Relaxed structures from a DFT study of these cases:
- the reaction O-H* + SiMe3(NMe2) → O-SiMe3* + HNMe2 (SiMe3(NMe2) = (dimethylamino)trimethylsilane) on amorphous TiO2 with 4.1 OH per nm²
- the reaction SiMe3(NMe2) → SiMe3* + NMe2* (SiMe3(NMe2) = (dimethylamino)trimethylsilane) on amorphous TiO2 with 4.1 OH per nm²
- (dimethylamino)trimethylsilane adsorbed on amorphous TiO2 with 4.1 OH per nm²
- the reaction SiMe3(NMe2) → SiC5H15N(H)* (in which the surface's O-H bond parts, with what it took from the surface in brackets; SiMe3(NMe2) = (dimethylamino)trimethylsilane) on amorphous TiO2 with 4.1 OH per nm²

They can include metastable forms and reference structures, such as a clean host or a free molecule. Learned potentials proposed many of the starting structures, and made any amorphous part.

A slab (C3H14O75SiTi36), relaxed in r2SCAN+rVV10 with the first 47 atoms held:
129
Lattice="13 0 0 -6.5 11.2583 0 0 0 32.5" pbc="T T F"
O 7.145 3.862 6
O -3.152 5.491 6.403
O 4.19 3.112 6.476
O 3.922 0.177 6.751
Ti 8.773 4.061 6.781
O -2.293 8.465 6.923
O 9.6 2.466 7.042
Ti 5.65 3.967 7.07
Ti -2.344 6.75 7.476
Ti 3.905 1.723 7.724
O 5.365 5.664 7.66
Ti -2.189 10.043 7.885
O -0.652 6.258 7.987
Ti 9.406 1.253 8.396
O 8.118 4.448 8.43
O 4.618 8.38 8.356
O 4.009 11.092 8.418
O 5.609 2.754 8.466
O 7.615 0.843 8.588
O 2.293 1.978 8.579
O -0.467 9.516 8.633
O -3.709 9.711 8.83
Ti 5.281 6.845 9.042
O 4.681 0.531 9.054
O -3.212 6.684 9.059
O 7.301 7.459 9.077
O 1.489 4.777 9.332
O 6.505 10.214 9.358
Ti 4.756 9.804 9.48
Ti 6.247 1.338 9.596
Ti 8.244 5.801 9.605
Ti 0.101 5.889 9.558
Ti -5.105 9.102 9.731
O 9.809 2.031 9.945
O 3.756 6.204 9.909
Ti 1.299 1.832 10.098
Ti 0.307 9.35 10.187
O 2.165 9.78 10.227
O -0.526 1.768 10.281
O 6.402 5.481 10.282
O 0.693 7.411 10.531
Ti 2.87 4.807 10.566
O -1.097 5.112 10.661
O 4.293 3.589 10.766
O 5.373 8.192 10.752
O -0.17 11.157 10.923
O 1.778 0.325 10.963
O 6.782 2.566 11.073
Ti 10.987 1.424 11.2
O 8.908 5.037 11.154
O -1.4 8.99 11.23
O 1.81 3.075 11.349
O 4.386 10.725 11.275
Ti 5.808 4.258 11.444
O -4.386 8.777 11.437
Ti -2.448 4.952 11.842
Ti 2.663 10.121 11.959
O 1.958 5.52 12.101
O 8.772 0.724 12.161
O 10.706 3.057 12.155
Ti 1.497 7.29 12.306
Ti -2.812 8.577 12.324
O 4.682 5.58 12.365
Ti 5.061 7.499 12.358
O 3.117 8.135 12.363
O 0.925 9.37 12.426
O -2.446 6.762 12.529
Ti -0.754 10.443 12.596
Ti 2.135 0.069 12.727
Ti 7.466 1.85 12.682
O -2.697 10.636 12.722
O 6.787 6.976 12.985
O 11.898 1.173 13.097
Ti 1.879 3.37 13.221
O 6.344 3.891 13.316
O 6.265 0.74 13.464
O 5.445 8.974 13.459
O 2.154 1.622 13.599
O -5.6 10.331 13.632
O -2.192 4.759 13.803
O -1.217 9.086 13.842
Ti -1.45 2.998 13.889
O 0.491 6.939 13.859
Ti 5.393 10.791 13.93
O 0.27 3.65 13.963
H 0.272 6.008 14.022
Ti 7.315 8.347 14.005
O 3.461 10.475 14.035
O 8.391 2.604 14.132
O -3.789 8.167 14.061
O 3.265 4.005 14.219
Ti 4.783 4.946 14.193
Ti -2.916 6.445 14.441
O 4.362 6.679 14.661
H 7.073 0.383 15.012
O 8.545 5.608 15.012
Ti 7.499 4.157 15.057
Ti -0.499 8.396 15.331
H 4.498 1.037 15.37
O 10.788 2.408 15.39
O 1.303 8.892 15.478
O 7.851 0.352 15.599
O -1.644 6.907 15.585
O 5.887 4.67 15.681
O 6.718 8.092 15.686
Ti 2.664 10.032 15.652
O 5.789 11.114 15.67
Ti 9.066 1.866 15.803
H -4.151 10.262 15.899
Ti 5.002 7.558 16.139
H 6.438 10.549 16.115
C 4.663 1.066 16.45
O 3.938 8.973 16.433
O 8.168 3.196 16.542
H 5.673 1.434 16.641
O -1.162 9.515 16.559
O 9.818 0.328 16.821
H 10.79 0.29 16.856
H 3.964 1.801 16.86
C -3.922 10.196 16.967
H -4.157 9.183 17.301
Si -2.137 10.666 17.25
H 5.37 5.653 17.525
H -4.572 10.897 17.501
O 4.983 6.535 17.617
C -1.724 10.722 19.061
H -0.681 11.007 19.211
H -1.876 9.749 19.532
H 4.154 0.192 19.586

A slab (C3H14O75SiTi36), relaxed in r2SCAN+rVV10 with the first 47 atoms held:
129
Lattice="13 0 0 -6.5 11.2583 0 0 0 32.5" pbc="T T F"
O 7.145 3.862 6
O -3.152 5.491 6.403
O 4.19 3.112 6.476
O 3.922 0.177 6.751
Ti 8.773 4.061 6.781
O -2.293 8.465 6.923
O 9.6 2.466 7.042
Ti 5.65 3.967 7.069
Ti -2.344 6.75 7.476
Ti 3.905 1.723 7.724
O 5.365 5.664 7.66
Ti -2.189 10.043 7.885
O -0.652 6.258 7.987
Ti 9.406 1.253 8.396
O 8.118 4.448 8.43
O 4.618 8.38 8.356
O 4.009 11.092 8.418
O 5.609 2.754 8.466
O 7.615 0.843 8.588
O 2.293 1.978 8.579
O -0.467 9.516 8.633
O -3.709 9.711 8.83
Ti 5.281 6.845 9.042
O 4.681 0.531 9.054
O -3.212 6.684 9.059
O 7.301 7.459 9.077
O 1.489 4.777 9.332
O 6.505 10.214 9.358
Ti 4.756 9.804 9.48
Ti 6.247 1.338 9.596
Ti 8.244 5.801 9.605
Ti 0.102 5.889 9.558
Ti -5.104 9.102 9.731
O 9.808 2.031 9.945
O 3.756 6.204 9.909
Ti 1.299 1.832 10.098
Ti 0.307 9.35 10.187
O 2.165 9.78 10.227
O -0.526 1.768 10.281
O 6.402 5.481 10.282
O 0.693 7.411 10.531
Ti 2.87 4.807 10.566
O -1.097 5.112 10.661
O 4.293 3.589 10.766
O 5.373 8.192 10.752
O -0.17 11.157 10.923
O 1.778 0.325 10.963
O 6.782 2.567 11.075
Ti 10.988 1.424 11.2
O 8.908 5.038 11.153
O -1.4 8.99 11.234
O 1.81 3.076 11.348
O 4.385 10.725 11.275
Ti 5.808 4.258 11.445
O -4.386 8.773 11.435
Ti -2.448 4.951 11.842
Ti 2.662 10.121 11.96
O 1.957 5.519 12.1
O 8.77 0.723 12.162
O 10.706 3.057 12.154
Ti 1.497 7.29 12.306
Ti -2.814 8.575 12.325
O 4.68 5.579 12.366
Ti 5.059 7.499 12.357
O 3.117 8.133 12.362
O 0.926 9.369 12.427
O -2.444 6.762 12.53
Ti -0.756 10.441 12.597
Ti 2.134 0.068 12.727
Ti 7.463 1.847 12.683
O -2.699 10.632 12.724
O 6.787 6.975 12.986
O 11.897 1.173 13.096
Ti 1.877 3.37 13.221
O 6.343 3.893 13.318
O 6.26 0.74 13.464
O 5.443 8.972 13.46
O 2.154 1.622 13.598
O -5.603 10.329 13.625
O -2.197 4.756 13.803
O -1.214 9.088 13.849
Ti -1.452 2.997 13.888
O 0.49 6.937 13.859
Ti 5.393 10.789 13.927
O 0.268 3.651 13.961
H 0.273 6.005 14.022
Ti 7.314 8.346 14.005
O 3.46 10.473 14.032
O 8.389 2.604 14.131
O -3.789 8.167 14.059
O 3.263 4.005 14.22
Ti 4.781 4.946 14.193
Ti -2.916 6.443 14.441
O 4.36 6.678 14.663
H 7.069 0.382 15.017
O 8.542 5.61 15.013
Ti 7.498 4.158 15.057
Ti -0.493 8.389 15.332
O 10.788 2.406 15.389
H 4.642 1.05 15.468
O 1.31 8.888 15.475
O 7.85 0.35 15.598
O -1.644 6.902 15.584
O 5.886 4.67 15.682
O 6.715 8.093 15.687
Ti 2.666 10.031 15.651
O 5.788 11.109 15.667
Ti 9.064 1.866 15.801
H -4.119 10.344 15.859
Ti 5.001 7.556 16.14
H 6.417 10.523 16.114
O 3.94 8.973 16.435
O 8.171 3.198 16.54
C 4.727 1.057 16.559
O -1.148 9.498 16.572
O 9.817 0.329 16.821
H 5.723 1.417 16.828
H 10.789 0.294 16.855
H 4 1.785 16.93
C -3.91 10.198 16.922
H -4.15 9.164 17.177
Si -2.129 10.632 17.282
H 5.365 5.649 17.523
H -4.571 10.859 17.493
O 4.982 6.533 17.618
C -1.784 10.595 19.108
H -0.734 10.817 19.309
H -2.006 9.613 19.53
H 4.111 0.075 19.639

A slab (C5H21NO75SiTi36), relaxed in r2SCAN+rVV10 with the first 47 atoms held:
139
Lattice="13 0 0 -6.5 11.2583 0 0 0 32.5" pbc="T T F"
O 7.145 3.862 6
O -3.152 5.491 6.403
O 4.19 3.112 6.476
O 3.922 0.177 6.751
Ti 8.773 4.061 6.781
O -2.293 8.465 6.923
O 9.6 2.466 7.042
Ti 5.65 3.967 7.07
Ti -2.344 6.75 7.476
Ti 3.905 1.723 7.724
O 5.365 5.664 7.66
Ti -2.189 10.043 7.885
O -0.652 6.258 7.987
Ti 9.406 1.253 8.396
O 8.118 4.448 8.43
O 4.618 8.38 8.356
O 4.009 11.092 8.418
O 5.609 2.754 8.466
O 7.615 0.843 8.588
O 2.293 1.978 8.579
O -0.467 9.516 8.633
O -3.709 9.711 8.83
Ti 5.281 6.845 9.042
O 4.681 0.531 9.054
O -3.212 6.684 9.059
O 7.301 7.459 9.077
O 1.489 4.777 9.332
O 6.505 10.214 9.358
Ti 4.756 9.804 9.48
Ti 6.247 1.338 9.596
Ti 8.244 5.801 9.605
Ti 0.102 5.889 9.558
Ti -5.104 9.102 9.731
O 9.808 2.031 9.946
O 3.756 6.204 9.909
Ti 1.299 1.832 10.098
Ti 0.307 9.35 10.187
O 2.165 9.78 10.227
O -0.526 1.768 10.281
O 6.402 5.481 10.282
O 0.693 7.411 10.531
Ti 2.87 4.807 10.566
O -1.097 5.112 10.661
O 4.293 3.589 10.766
O 5.373 8.192 10.752
O -0.17 11.157 10.923
O 1.778 0.325 10.963
O 6.767 2.566 11.091
Ti 10.986 1.433 11.199
O 8.906 5.032 11.151
O 1.805 3.081 11.342
O -1.382 8.966 11.271
O 4.403 10.726 11.283
Ti 5.807 4.255 11.443
O -4.408 8.756 11.423
Ti -2.454 4.961 11.842
Ti 2.673 10.118 11.941
O 8.786 0.705 12.142
O 1.96 5.511 12.1
O 10.698 3.069 12.162
Ti 1.507 7.3 12.277
Ti -2.839 8.579 12.311
O 4.676 5.581 12.371
Ti 5.064 7.493 12.351
O 3.132 8.109 12.351
O 0.965 9.3 12.421
O -2.481 6.761 12.528
Ti 2.159 0.089 12.726
Ti 7.419 1.752 12.662
Ti -0.741 10.278 12.736
O -2.717 10.58 12.745
O 6.788 6.998 12.978
O 11.909 1.207 13.094
Ti 1.863 3.397 13.21
O 6.306 3.896 13.331
O 6.291 0.655 13.532
O 5.423 8.992 13.45
O 2.165 1.656 13.588
O -5.62 10.362 13.583
O -2.231 4.77 13.824
O 0.45 6.823 13.82
Ti -1.47 3.03 13.894
Ti 5.41 10.82 13.893
O 0.257 3.698 13.962
H 0.359 5.864 13.965
O -3.837 8.205 14.02
Ti 7.288 8.394 13.976
O -1.128 9.051 13.951
O 3.464 10.521 14.025
O 8.319 2.526 14.139
O 3.227 4.05 14.234
Ti 4.773 4.938 14.196
Ti -3.037 6.457 14.409
O 4.437 6.69 14.678
H 7.113 0.351 14.981
Ti 7.448 4.112 15.047
O 8.426 5.603 14.976
O 10.76 2.409 15.38
Ti -0.22 7.912 15.439
O 1.389 8.911 15.353
H -3.444 10.135 15.392
H 3.813 0.459 15.628
O -1.927 7.046 15.614
Ti 2.719 10.052 15.631
O 7.784 0.305 15.701
O 5.837 4.577 15.708
O 6.743 8.201 15.698
O 5.774 11.104 15.653
Ti 9.038 1.853 15.799
H 2.393 6.863 16.046
Ti 5.058 7.586 16.147
H 6.251 10.377 16.084
C -3.216 10.904 16.133
H 2.344 0.053 16.516
O 8.179 3.193 16.544
O 3.963 8.975 16.453
H 1.991 5.22 16.567
H -0.098 10.188 16.586
N 0.415 6.611 16.685
O 9.822 0.345 16.834
C 1.828 6.288 16.773
O -0.775 9.511 16.755
H 10.795 0.339 16.851
H -0.271 4.674 17.155
H 5.446 5.64 17.442
C -0.353 5.709 17.519
H -1.402 5.987 17.537
Si -2.187 10.15 17.476
O 5.097 6.53 17.607
H -3.39 8.002 17.562
H 2.222 6.496 17.775
H 5.519 0.94 18.156
C -3.031 8.722 18.298
H 0.04 5.723 18.544
C 4.934 0.173 18.67
H -3.892 9.071 18.873
H -2.358 8.204 18.985
H 4.101 0.679 19.163
H -0.937 10.99 19.446

A slab (C5H21NO75SiTi36), relaxed in r2SCAN+rVV10 with the first 47 atoms held:
139
Lattice="13 0 0 -6.5 11.2583 0 0 0 32.5" pbc="T T F"
O 7.145 3.862 6
O -3.152 5.491 6.403
O 4.19 3.112 6.476
O 3.922 0.177 6.751
Ti 8.773 4.061 6.781
O -2.293 8.465 6.923
O 9.6 2.466 7.042
Ti 5.65 3.967 7.07
Ti -2.344 6.75 7.476
Ti 3.905 1.723 7.724
O 5.365 5.664 7.66
Ti -2.189 10.043 7.885
O -0.652 6.258 7.987
Ti 9.406 1.253 8.396
O 8.118 4.448 8.43
O 4.618 8.38 8.356
O 4.009 11.092 8.418
O 5.609 2.754 8.466
O 7.615 0.843 8.588
O 2.293 1.978 8.579
O -0.467 9.516 8.633
O -3.709 9.711 8.83
Ti 5.281 6.845 9.042
O 4.681 0.531 9.054
O -3.212 6.684 9.059
O 7.301 7.459 9.077
O 1.489 4.777 9.332
O 6.505 10.214 9.358
Ti 4.756 9.804 9.48
Ti 6.247 1.338 9.596
Ti 8.244 5.801 9.605
Ti 0.102 5.889 9.558
Ti -5.104 9.102 9.731
O 9.808 2.031 9.946
O 3.756 6.204 9.909
Ti 1.299 1.832 10.098
Ti 0.307 9.35 10.187
O 2.165 9.78 10.227
O -0.526 1.768 10.281
O 6.402 5.481 10.282
O 0.693 7.411 10.531
Ti 2.87 4.807 10.566
O -1.097 5.112 10.661
O 4.293 3.589 10.766
O 5.373 8.192 10.752
O -0.17 11.157 10.923
O 1.778 0.325 10.963
O 6.777 2.567 11.073
Ti 10.991 1.432 11.21
O 8.894 5.056 11.161
O 1.815 3.075 11.344
O -1.39 8.994 11.279
O 4.383 10.728 11.27
Ti 5.81 4.258 11.443
O -4.379 8.762 11.428
Ti -2.457 4.96 11.835
Ti 2.675 10.138 11.967
O 10.664 3.072 12.145
O 1.958 5.511 12.105
O 8.76 0.727 12.154
Ti 1.509 7.295 12.297
Ti -2.835 8.582 12.342
O 4.685 5.568 12.38
Ti 5.075 7.498 12.364
O 3.12 8.117 12.353
O 0.927 9.356 12.435
O -2.434 6.775 12.532
Ti -0.741 10.424 12.614
Ti 2.134 0.069 12.721
Ti 7.45 1.847 12.684
O -2.7 10.628 12.754
O 6.81 6.951 12.954
O 11.899 1.233 13.078
Ti 1.858 3.387 13.205
O 6.353 3.872 13.319
O 6.265 0.738 13.479
O 5.445 8.902 13.535
O 2.081 1.625 13.608
O -5.567 10.292 13.602
O -2.209 4.766 13.783
Ti -1.457 2.99 13.868
O 0.255 3.701 13.94
O 0.501 6.904 13.871
H 0.243 5.973 13.971
Ti 7.294 8.311 14.005
O -1.187 9.149 13.957
O 3.441 10.455 13.983
Ti 5.444 10.811 13.953
O 8.386 2.574 14.149
O -3.786 8.161 14.065
O 3.259 3.964 14.227
Ti 4.777 4.913 14.194
Ti -2.926 6.427 14.431
O 4.338 6.622 14.693
H 7.101 0.354 15.039
O 8.53 5.591 15.016
Ti 7.5 4.131 15.064
H 3.78 1.296 15.197
Ti -0.397 8.283 15.304
O 10.784 2.476 15.399
O 1.377 8.865 15.412
O -1.646 6.881 15.571
Ti 2.721 10.033 15.604
O 5.765 11.136 15.563
O 7.847 0.322 15.666
O 5.87 4.598 15.695
O 6.758 7.985 15.7
Ti 9.085 1.862 15.806
H -3.422 9.983 15.902
H 0.843 2.481 16.051
Ti 5.012 7.554 16.119
C 4.044 1.308 16.255
H -5.512 11.083 16.269
H 4.609 2.229 16.437
O 3.963 8.967 16.441
H 4.7 0.461 16.469
H 10.886 0.289 16.643
O 8.179 3.182 16.558
O 9.91 0.336 16.763
H -4.51 8.914 16.815
O -0.868 9.237 16.814
C -3.939 9.839 16.847
C 1.32 2.644 17.018
H 1.811 3.62 16.979
N -4.874 10.98 17.086
H -0.202 9.841 17.156
Si 2.564 1.322 17.366
H 5.414 5.66 17.445
O 5.002 6.523 17.606
H -3.199 9.801 17.643
H 0.536 2.693 17.776
H 6.571 9.819 17.901
C -5.806 10.659 18.204
H 0.06 0.261 18.407
C 3.092 1.269 19.147
H -5.228 10.399 19.088
H 3.733 2.136 19.332
H 3.683 0.381 19.382
H 2.257 1.327 19.846

A slab (H6O75Ti36), relaxed in r2SCAN+rVV10 with the first 47 atoms held:
117
Lattice="13 0 0 -6.5 11.2583 0 0 0 32.5" pbc="T T F"
O 7.145 3.862 6
O -3.152 5.491 6.403
O 4.19 3.112 6.476
O 3.922 0.177 6.751
Ti 8.773 4.061 6.781
O -2.293 8.465 6.923
O 9.6 2.466 7.042
Ti 5.65 3.967 7.07
Ti -2.344 6.75 7.476
Ti 3.905 1.723 7.724
O 5.365 5.664 7.66
Ti -2.189 10.043 7.885
O -0.652 6.258 7.987
Ti 9.406 1.253 8.396
O 8.118 4.448 8.43
O 4.618 8.38 8.356
O 4.009 11.092 8.418
O 5.609 2.754 8.466
O 7.615 0.843 8.588
O 2.293 1.978 8.579
O -0.467 9.516 8.633
O -3.709 9.711 8.83
Ti 5.281 6.845 9.042
O 4.681 0.531 9.054
O -3.212 6.684 9.059
O 7.301 7.459 9.077
O 1.489 4.777 9.332
O 6.505 10.214 9.358
Ti 4.756 9.804 9.48
Ti 6.247 1.338 9.596
Ti 8.244 5.801 9.605
Ti 0.102 5.889 9.558
Ti -5.104 9.102 9.731
O 9.808 2.031 9.946
O 3.756 6.204 9.909
Ti 1.299 1.832 10.098
Ti 0.307 9.35 10.187
O 2.165 9.78 10.227
O -0.526 1.768 10.281
O 6.402 5.481 10.282
O 0.693 7.411 10.531
Ti 2.87 4.807 10.566
O -1.097 5.112 10.661
O 4.293 3.589 10.766
O 5.373 8.192 10.752
O -0.17 11.157 10.923
O 1.778 0.325 10.963
O 6.78 2.568 11.072
Ti 10.989 1.425 11.198
O 8.906 5.04 11.155
O 1.807 3.08 11.344
O -1.39 8.982 11.253
O 4.386 10.726 11.275
Ti 5.808 4.258 11.444
O -4.384 8.757 11.43
Ti -2.451 4.95 11.84
Ti 2.661 10.129 11.959
O 1.958 5.519 12.099
O 8.766 0.725 12.157
O 10.704 3.056 12.151
Ti 1.507 7.296 12.3
Ti -2.822 8.576 12.327
O 4.687 5.585 12.366
Ti 5.07 7.501 12.36
O 3.122 8.133 12.36
O 0.93 9.361 12.428
O -2.438 6.76 12.535
Ti -0.754 10.429 12.613
Ti 2.144 0.082 12.73
Ti 7.454 1.845 12.681
O -2.698 10.621 12.715
O 6.794 6.989 12.991
O 11.906 1.18 13.093
Ti 1.87 3.388 13.216
O 6.342 3.891 13.315
O 6.26 0.738 13.472
O 5.446 8.984 13.457
O 2.153 1.641 13.59
O -5.593 10.338 13.619
O -2.224 4.746 13.8
Ti -1.459 2.998 13.888
O 0.509 6.919 13.866
O -1.194 9.118 13.902
Ti 5.399 10.797 13.918
O 0.256 3.669 13.952
H 0.274 5.986 14
Ti 7.322 8.365 14.008
O 3.458 10.485 14.02
O 8.376 2.589 14.138
O -3.783 8.173 14.058
O 3.255 4.026 14.214
Ti 4.782 4.95 14.192
Ti -2.928 6.438 14.435
O 4.382 6.688 14.661
H 7.081 0.372 14.997
O 8.523 5.616 15.008
Ti 7.495 4.155 15.057
Ti -0.44 8.312 15.319
O 10.779 2.395 15.383
O 1.352 8.877 15.43
O 7.828 0.337 15.625
O -1.63 6.865 15.558
Ti 2.684 10.035 15.638
O 5.88 4.656 15.681
O 6.723 8.138 15.695
O 5.771 11.096 15.664
Ti 9.055 1.862 15.808
Ti 5.016 7.564 16.144
H 6.273 10.408 16.127
O 3.957 8.981 16.434
O 8.179 3.205 16.542
O -0.984 9.296 16.732
O 9.804 0.331 16.832
H 10.774 0.31 16.883
H -0.521 10.021 17.16
H 5.369 5.652 17.541
O 4.998 6.542 17.62

A slab (C5H21NO75SiTi36), relaxed in r2SCAN+rVV10 with the first 47 atoms held:
139
Lattice="13 0 0 -6.5 11.2583 0 0 0 32.5" pbc="T T F"
O 7.145 3.862 6
O -3.152 5.491 6.403
O 4.19 3.112 6.476
O 3.922 0.177 6.751
Ti 8.773 4.061 6.781
O -2.293 8.465 6.923
O 9.6 2.466 7.042
Ti 5.65 3.967 7.069
Ti -2.344 6.75 7.476
Ti 3.905 1.723 7.724
O 5.365 5.664 7.66
Ti -2.189 10.043 7.885
O -0.652 6.258 7.987
Ti 9.406 1.253 8.396
O 8.118 4.448 8.43
O 4.618 8.38 8.356
O 4.009 11.092 8.418
O 5.609 2.754 8.466
O 7.615 0.843 8.588
O 2.293 1.978 8.579
O -0.467 9.516 8.633
O -3.709 9.711 8.83
Ti 5.281 6.845 9.042
O 4.681 0.531 9.054
O -3.212 6.684 9.059
O 7.301 7.459 9.077
O 1.489 4.777 9.332
O 6.505 10.214 9.358
Ti 4.756 9.804 9.48
Ti 6.247 1.338 9.596
Ti 8.244 5.801 9.605
Ti 0.102 5.889 9.558
Ti -5.104 9.102 9.731
O 9.808 2.031 9.945
O 3.756 6.204 9.909
Ti 1.299 1.832 10.098
Ti 0.307 9.35 10.187
O 2.165 9.78 10.227
O -0.526 1.768 10.281
O 6.402 5.481 10.282
O 0.693 7.411 10.531
Ti 2.87 4.807 10.566
O -1.097 5.112 10.661
O 4.293 3.589 10.766
O 5.373 8.192 10.752
O -0.17 11.157 10.923
O 1.778 0.325 10.963
O 6.777 2.568 11.073
Ti 10.991 1.432 11.21
O 8.894 5.055 11.161
O 1.814 3.075 11.345
O -1.389 8.993 11.28
O 4.384 10.728 11.27
Ti 5.81 4.259 11.443
O -4.379 8.761 11.428
Ti -2.456 4.96 11.835
Ti 2.676 10.137 11.966
O 10.666 3.072 12.145
O 1.957 5.511 12.105
O 8.762 0.727 12.152
Ti 1.509 7.295 12.297
Ti -2.835 8.581 12.342
O 4.684 5.569 12.379
Ti 5.074 7.499 12.364
O 3.121 8.117 12.351
O 0.929 9.355 12.435
O -2.433 6.774 12.532
Ti -0.741 10.423 12.616
Ti 2.134 0.068 12.721
Ti 7.452 1.846 12.682
O -2.7 10.626 12.753
O 6.811 6.952 12.954
O 11.899 1.233 13.078
Ti 1.858 3.385 13.207
O 6.352 3.875 13.319
O 6.266 0.738 13.478
O 5.445 8.901 13.537
O 2.084 1.624 13.61
O -5.566 10.291 13.601
O -2.207 4.766 13.783
Ti -1.456 2.989 13.868
O 0.256 3.698 13.945
O 0.501 6.906 13.871
H 0.244 5.975 13.973
Ti 7.294 8.31 14.005
O -1.184 9.151 13.96
O 3.44 10.455 13.985
Ti 5.445 10.81 13.953
O 8.385 2.576 14.147
O -3.785 8.16 14.064
O 3.26 3.964 14.226
Ti 4.776 4.915 14.194
Ti -2.924 6.427 14.431
O 4.336 6.624 14.691
H 7.099 0.354 15.04
O 8.531 5.591 15.015
Ti 7.499 4.133 15.063
H 3.799 1.304 15.173
Ti -0.397 8.284 15.309
O 10.783 2.476 15.399
O 1.377 8.865 15.419
O -1.644 6.881 15.572
Ti 2.72 10.034 15.606
O 5.767 11.139 15.562
O 7.847 0.323 15.665
O 5.87 4.602 15.694
O 6.758 7.981 15.7
Ti 9.084 1.863 15.805
H -3.441 9.971 15.905
H 0.869 2.528 16.103
Ti 5.011 7.555 16.119
C 4.078 1.288 16.227
H -5.5 11.123 16.266
H 4.71 0.417 16.417
H 4.674 2.188 16.418
O 3.965 8.97 16.441
H 10.885 0.292 16.643
O 8.176 3.182 16.556
O 9.91 0.338 16.763
H -4.553 8.936 16.829
O -0.874 9.237 16.818
C -3.96 9.848 16.852
C 1.403 2.69 17.041
H 1.93 3.644 16.954
N -4.865 11.013 17.084
H -0.209 9.834 17.176
Si 2.616 1.33 17.359
H 5.413 5.664 17.45
O 4.999 6.527 17.607
H -3.219 9.797 17.648
H 0.664 2.787 17.838
H 6.545 9.902 17.905
C -5.806 10.723 18.204
H 0.086 0.345 18.404
C 3.166 1.246 19.133
H -5.234 10.45 19.089
H 3.841 2.086 19.317
H 3.727 0.334 19.351
H 2.343 1.327 19.843
